Relaxed surfaces of ScSm2Ba3Li3O9 (C2/c)

Miller indices refer to the conventional cell with roughly a = 10.4 Å, b = 11.5 Å, c = 11.1 Å, beta = 128.8°. A slab's termination, or an adsorbate's site, needn't be the most stable one. Unless it was free, the lattice is the bulk crystal's, which may come from another functional.

A (011) slab (18 Ba, 18 Li, 54 O, 6 Sc and 12 Sm atoms), relaxed in r2SCAN+rVV10:
108
Lattice="10.4431 0 0 -3.5026 14.3889 0 0 0 26.6854" pbc="T T F"
Li 6.915 8.275 7.632
Li 0.182 8.972 7.791
Li 3.326 8.95 7.841
O 5.217 8.02 8.45
O -1.835 8.016 8.466
O 1.737 8.153 8.609
O 0.154 10.632 8.736
O 3.31 10.702 8.812
O 6.895 11.15 8.921
O 8.674 4.134 9.533
O 1.898 4.029 9.551
O 5.042 4.033 9.595
Sm -1.78 9.972 9.641
Sm 5.202 9.904 9.712
Sm 0.032 2.676 9.766
Sm 6.888 2.654 9.833
Ba 3.453 6.473 9.763
Ba -0.034 6.642 9.828
Sc 1.717 9.912 9.784
O 8.662 1.086 9.923
O 1.881 1.192 10.034
Sc 3.467 2.702 10.016
Ba 6.935 6.501 10.025
O 5.074 1.179 10.098
Ba 3.461 13.255 10.093
Ba -0.026 13.512 10.138
Ba 6.915 13.403 10.186
O 0.005 8.981 11.165
O 3.44 8.986 11.212
O 6.942 9.022 11.204
O 1.723 11.561 11.193
O -1.71 11.709 11.233
Li 1.749 4.243 11.357
Li 5.222 4.238 11.415
Li 8.634 4.253 11.372
O 5.148 11.705 11.364
Li -0.019 10.761 11.759
Li 3.487 10.755 11.827
Li 6.881 10.812 11.81
O -0.018 3.35 11.897
O 3.464 3.342 11.951
O 6.937 3.451 11.966
O 1.718 6.018 12.05
O 8.54 6.01 12.148
O 5.344 5.993 12.151
O 3.562 13.818 12.938
O 6.805 13.819 12.933
O -0.024 13.916 12.943
Ba 1.714 8.66 13.209
Sm -0.058 5.173 13.335
Sc 6.94 5.195 13.343
Ba -1.777 8.659 13.263
Ba 5.207 8.721 13.311
Sm 1.737 12.385 13.32
Sc 5.189 12.39 13.343
Ba 5.215 1.731 13.422
Ba 8.674 1.669 13.374
Sm 3.496 5.217 13.35
Sm -1.802 12.394 13.365
Ba 1.724 1.73 13.476
O -0.041 10.863 13.742
O 6.817 10.962 13.747
O 3.574 10.961 13.752
O 5.341 4.38 14.537
O 8.536 4.398 14.535
O 1.719 4.373 14.636
O 6.944 6.939 14.719
O -0.026 7.049 14.735
O 3.456 7.041 14.789
Li -0.046 14.018 14.926
Li 3.498 13.967 14.876
Li 6.891 14.024 14.859
Li 1.689 6.147 15.329
Li 5.247 6.138 15.313
Li 8.659 6.152 15.27
O 5.23 13.074 15.322
O -0.002 1.404 15.473
O 3.433 1.41 15.521
O 6.939 1.368 15.481
O 1.645 13.071 15.453
O -1.788 13.218 15.492
Ba -0.039 11.267 16.548
Ba 3.464 11.377 16.5
O -1.636 9.212 16.587
Ba 6.918 11.524 16.593
Ba 6.946 3.89 16.66
Sc -0.029 7.688 16.669
O 1.557 9.198 16.652
O 5.219 9.304 16.762
Sc 1.721 0.479 16.901
Ba 3.472 3.748 16.858
Ba -0.015 3.918 16.923
Sm 3.405 7.715 16.919
Sm 6.993 7.737 16.852
Sm 5.217 0.418 17.045
Sm 8.679 0.486 16.973
O 1.54 6.362 17.135
O 8.839 6.358 17.091
O 5.207 6.256 17.152
O 3.483 13.629 17.764
O -3.374 14.077 17.873
O -0.219 14.147 17.949
O 1.701 2.237 18.076
O 5.273 2.375 18.219
O 8.664 2.37 18.236
Li 0.112 1.44 18.844
Li 3.256 1.418 18.895
Li 6.965 2.115 19.053

A (010) slab (12 Ba, 12 Li, 36 O, 4 Sc and 8 Sm atoms), relaxed in r2SCAN+rVV10:
72
Lattice="9.3285 0 0 3.9211 9.679 0 0 0 27.4684" pbc="T T F"
Ba 7.421 0.633 8.223
Ba 8.532 4.206 8.223
Ba 5.273 7.259 8.551
O 9.299 1.752 9.487
O 6.655 3.088 9.487
O 10.509 5.012 9.457
O 7.539 6.124 9.458
O 12.335 8.394 9.458
O 9.365 9.506 9.457
O 4.737 5.718 10.365
O 5.808 8.801 10.365
O 3.312 2.42 10.522
Li 7.977 2.42 10.626
Li 9.163 5.675 10.555
Li 10.712 8.843 10.555
Sm 11.882 6.402 10.73
Sm 7.992 8.117 10.73
Sm 5.335 1.68 10.837
Sm 1.29 3.159 10.837
Sc 6.593 4.869 11.015
Sc 3.953 9.649 11.015
Li 2.617 0.766 11.167
Li 4.007 4.074 11.167
Li 5.273 7.259 11.417
O 7.453 0.746 11.53
O 8.501 4.094 11.53
O 9.937 7.259 11.532
O 4.127 0.171 12.224
O 2.498 4.668 12.224
O 6.81 6.563 12.242
O 3.736 7.955 12.242
O 1.093 1.269 12.254
O 5.532 3.571 12.254
Ba 9.159 5.685 13.63
Ba 10.715 8.833 13.63
Ba 7.977 2.42 13.701
Ba 3.312 2.42 13.768
Ba 4.495 5.685 13.838
Ba 6.051 8.833 13.838
O 8.791 0.171 15.244
O 5.757 1.269 15.215
O 10.196 3.571 15.215
O 7.162 4.668 15.244
O 11.474 6.563 15.226
O 8.401 7.955 15.226
O 2.789 0.746 15.938
O 3.836 4.094 15.938
O 5.273 7.259 15.936
Li 9.937 7.259 16.052
Li 7.282 0.766 16.301
Li 8.672 4.074 16.301
Sc 11.258 4.869 16.453
Sc 8.617 9.649 16.453
Sm 9.999 1.68 16.632
Sm 5.954 3.159 16.632
Sm 7.218 6.402 16.738
Sm 3.328 8.117 16.738
Li 3.312 2.42 16.843
O 7.977 2.42 16.946
Li 4.498 5.675 16.913
Li 6.048 8.843 16.913
O 9.402 5.718 17.103
O 10.473 8.801 17.103
O 4.634 1.752 17.982
O 1.99 3.088 17.982
O 5.845 5.012 18.012
O 2.875 6.124 18.011
O 7.671 8.394 18.011
O 4.701 9.506 18.012
Ba 9.937 7.259 18.918
Ba 2.757 0.633 19.245
Ba 3.868 4.206 19.245

A (011) slab (30 Ba, 30 Li, 90 O, 10 Sc and 20 Sm atoms), relaxed in r2SCAN+rVV10 with the first 64 atoms held:
180
Lattice="10.4431 0 0 -3.5026 14.3889 0 0 0 33.5965" pbc="T T F"
Ba -1.767 8.664 13.439
Ba 5.205 8.782 13.467
O -0.052 10.881 13.696
O 3.584 10.967 13.708
O 6.817 10.987 13.751
O 5.312 4.413 14.577
O 8.546 4.449 14.607
O 6.936 6.925 14.621
O 3.454 7.055 14.649
O 1.739 4.436 14.694
O -0.028 7.045 14.781
Li 3.485 13.958 14.811
Li 6.924 13.986 14.847
Li -0.079 14.012 14.884
Li 1.672 6.225 15.33
Li 5.236 6.17 15.257
Li 8.676 6.197 15.294
O 6.921 1.357 15.447
O 5.185 13.137 15.36
O 0.114 1.344 15.533
O 1.703 13.127 15.492
O -1.779 13.257 15.519
O 3.347 1.38 15.564
O -1.66 9.196 16.39
O 1.573 9.215 16.433
O 5.209 9.302 16.445
Ba -0.048 11.401 16.674
Ba 6.924 11.518 16.702
Sc 1.719 0.598 16.798
Sm 5.163 0.593 16.825
Sm 8.718 0.604 16.772
Ba 6.925 4.073 16.774
Sc -0.032 7.793 16.798
Sm 3.412 7.82 16.8
Sm 6.967 7.766 16.796
Ba 3.454 11.512 16.822
Ba 3.454 4.067 16.895
Ba -0.017 4.185 16.923
O 5.17 6.284 17.152
O 1.596 6.39 17.206
O 8.805 6.371 17.163
O -3.412 14.205 18.033
O 1.715 2.328 18.077
O 8.676 2.458 18.104
O -0.178 14.241 18.063
O 3.457 14.228 18.15
O 5.194 2.448 18.237
Li -1.737 9.361 18.267
Li 1.703 9.389 18.303
Li 5.143 9.416 18.339
Li 0.014 1.573 18.713
Li 3.454 1.6 18.749
Li 6.894 1.628 18.785
O -0.037 8.54 18.815
O 6.924 8.531 18.948
O -1.803 11.149 18.903
O 3.442 8.66 18.975
O 1.833 11.136 18.989
O 5.066 11.172 19.019
O 3.561 4.599 19.846
O 6.794 4.618 19.889
O -0.013 4.705 19.9
Ba 5.174 6.804 20.129
Ba 1.703 6.921 20.157
Li 6.922 8.314 7.66
Li 0.169 9.011 7.817
Li 3.324 8.989 7.854
O -1.819 8.044 8.475
O 5.217 8.033 8.47
O 1.735 8.182 8.611
O 0.15 10.677 8.784
O 3.317 10.725 8.84
O 6.895 11.141 8.944
O 1.898 4.01 9.542
O 8.686 4.115 9.523
O 5.03 4.006 9.575
Sm -1.777 9.968 9.687
Sm 0.038 2.671 9.764
Sm 6.89 2.663 9.797
Ba 3.454 6.49 9.751
Ba -0.029 6.665 9.843
Sc 1.724 9.914 9.813
Sm 5.199 9.901 9.752
O 8.664 1.097 10.022
O 1.882 1.175 10.044
Sc 3.461 2.686 10.004
Ba 6.944 6.559 10.081
Ba 3.464 13.259 10.127
Ba -0.013 13.462 10.115
O 5.088 1.169 10.154
Ba 6.923 13.384 10.182
O 0.015 8.986 11.167
O 3.412 8.996 11.2
O 6.952 9.025 11.233
O 1.724 11.587 11.215
O -1.712 11.747 11.24
Li 1.735 4.244 11.341
Li 5.234 4.228 11.387
Li 8.636 4.25 11.361
O 5.163 11.719 11.386
Li -0.023 10.759 11.763
Li 3.49 10.751 11.821
Li 6.883 10.798 11.836
O -0.011 3.33 11.908
O 3.453 3.304 11.941
O 6.943 3.398 11.944
O 1.696 5.996 12.031
O 5.356 5.942 12.13
O 8.546 5.974 12.157
O 3.549 13.827 12.919
O 6.809 13.845 12.955
O -0.013 13.931 12.976
Ba 8.673 1.625 13.196
Ba 1.706 8.661 13.233
Ba 5.219 1.71 13.259
Sm 3.495 5.222 13.319
Ba 1.724 1.734 13.405
Sm -0.062 5.197 13.357
Sc 6.943 5.21 13.367
Sm 1.741 12.329 13.358
Sm -1.799 12.379 13.376
Sc 5.179 12.355 13.361
Sm 1.734 3.206 20.22
Sc 5.199 3.231 20.236
Sm 8.637 3.257 20.239
Sm -0.003 10.389 20.239
Sc 3.435 10.375 20.23
Ba -1.789 13.851 20.192
Sm 6.883 10.364 20.278
Ba 5.159 13.875 20.337
Ba 8.672 6.924 20.363
Ba 1.705 13.961 20.4
O -0.052 1.655 20.621
O 3.57 1.741 20.642
O 6.83 1.759 20.678
O 1.832 9.612 21.44
O 5.022 9.644 21.467
O -1.761 9.589 21.565
O 3.436 12.187 21.653
O -0.054 12.255 21.689
O 6.925 12.281 21.656
Li -0.042 4.827 21.833
Li 3.495 4.787 21.761
Li 6.888 4.835 21.775
O 5.216 3.867 22.211
Li 1.743 11.335 22.235
Li 5.144 11.358 22.209
Li -1.8 11.341 22.256
O 1.647 3.838 22.356
O 8.655 3.999 22.381
O -0.079 6.599 22.43
O 3.426 6.561 22.363
O 6.966 6.59 22.396
O 8.793 0.027 23.442
Ba 3.456 2.202 23.414
Ba -0.052 2.123 23.481
Ba 6.915 2.327 23.47
Ba 3.434 9.027 23.516
O 1.556 0.021 23.553
O 5.217 0.1 23.575
Sc 6.917 12.899 23.593
Sm 5.18 5.685 23.845
Sc 8.654 5.671 23.783
Ba -0.036 8.921 23.753
Ba 6.924 9.095 23.845
Sm -0.103 12.915 23.832
Sm 3.488 12.922 23.8
Sm 1.713 5.618 23.91
O 5.349 11.58 24.021
O 1.693 11.47 24.074
O -1.963 11.576 24.055
O 3.483 4.445 24.653
O -0.214 4.909 24.812
O 7.062 4.861 24.756
O -1.799 7.404 24.985
O 1.754 7.542 25.122
O 5.161 7.553 25.127
Li 7.054 6.597 25.742
Li -0.234 6.574 25.78
Li 3.456 7.272 25.937
